Relaxed structures: P21/c Pt5Se4(001) on Fm-3m Na2Se(110)

1 cell of Pt5Se4(001) on 1 of Na2Se(110), with [010] along [1-10]; the film is strained by +2.7% and +2.0% in the plane and −2.5% along its normal. The learned potential PET-MAD placed the film on the substrate, for up to three pairs of terminations. DFT then relaxed up to 6 Å on each side of the interface, with the rest of the substrate held and the rest of the film rigid, and the same atoms of each slab alone.

The interface (16 Na, 15 Pt and 20 Se atoms), relaxed in r2SCAN+rVV10:
51
Lattice="4.7628 0 0 0 6.7356 0 0 0 46.08" pbc="T T F"
Na 0.004 1.824 6.589
Se 2.386 3.365 6.596
Na 0.005 4.904 6.596
Se 4.762 0.001 8.836
Na 2.381 1.697 8.925
Na 2.379 5.037 8.921
Na 0 1.684 11.286
Se 2.381 3.368 11.286
Na 0 5.052 11.286
Se 0 0 13.668
Na 2.381 1.684 13.668
Na 2.381 5.052 13.668
Na 0 1.684 16.049
Se 2.381 3.368 16.049
Na 0 5.052 16.049
Se 0 0 18.431
Na 2.381 1.684 18.431
Na 2.381 5.052 18.431
Na 4.743 1.717 20.783
Se 2.371 3.352 20.823
Na 0.011 5.01 20.772
Se 4.688 6.718 23.049
Na 2.327 1.566 23.243
Na 2.473 4.904 23.257
Pt 0.214 0.841 25.444
Se 3.546 2.833 25.57
Se 1.622 5.609 25.825
Pt 1.785 1.98 27.208
Pt 0.124 4.279 27.258
Pt 3.321 6.514 27.308
Se 0.337 0.701 28.735
Se 3.128 3.397 28.756
Pt 1.718 5.396 29.088
Pt 4.093 2.072 30.72
Se 0.753 4.074 31.02
Se 2.703 0.057 31.101
Pt 0.961 0.977 32.569
Pt 2.525 3.203 32.553
Pt 4.154 5.483 32.593
Se 3.98 1.897 34.042
Se 1.167 4.617 34.126
Pt 2.585 6.619 34.422
Pt 0.201 3.259 36.062
Se 1.579 1.225 36.383
Se 3.527 5.237 36.38
Pt 3.391 2.166 37.854
Pt 1.777 4.369 37.925
Pt 0.095 6.622 37.896
Se 0.329 3.027 39.419
Pt 1.738 1.031 39.52
Se 3.149 5.791 39.539

The strained slab of P21/c Pt5Se4(001) alone (15 Pt and 12 Se atoms), relaxed in r2SCAN+rVV10:
27
Lattice="4.7628 0 0 0 6.7356 0 0 0 28" pbc="T T F"
Pt 0.174 0.904 7.01
Se 3.508 2.852 7.026
Se 1.576 5.657 7.159
Pt 0.125 4.293 8.64
Pt 1.783 2.035 8.673
Pt 3.286 6.521 8.714
Se 0.308 0.691 10.19
Se 3.129 3.42 10.167
Pt 1.693 5.396 10.503
Pt 4.075 2.045 12.149
Se 0.736 4.048 12.449
Se 2.686 0.031 12.53
Pt 0.943 0.95 13.998
Pt 2.508 3.176 13.982
Pt 4.137 5.456 14.022
Se 3.963 1.87 15.471
Se 1.15 4.59 15.555
Pt 2.567 6.593 15.852
Pt 0.183 3.232 17.491
Se 1.562 1.198 17.812
Se 3.51 5.21 17.809
Pt 3.374 2.139 19.284
Pt 0.078 6.596 19.325
Pt 1.76 4.342 19.354
Se 0.312 3 20.848
Pt 1.721 1.004 20.949
Se 3.132 5.765 20.969
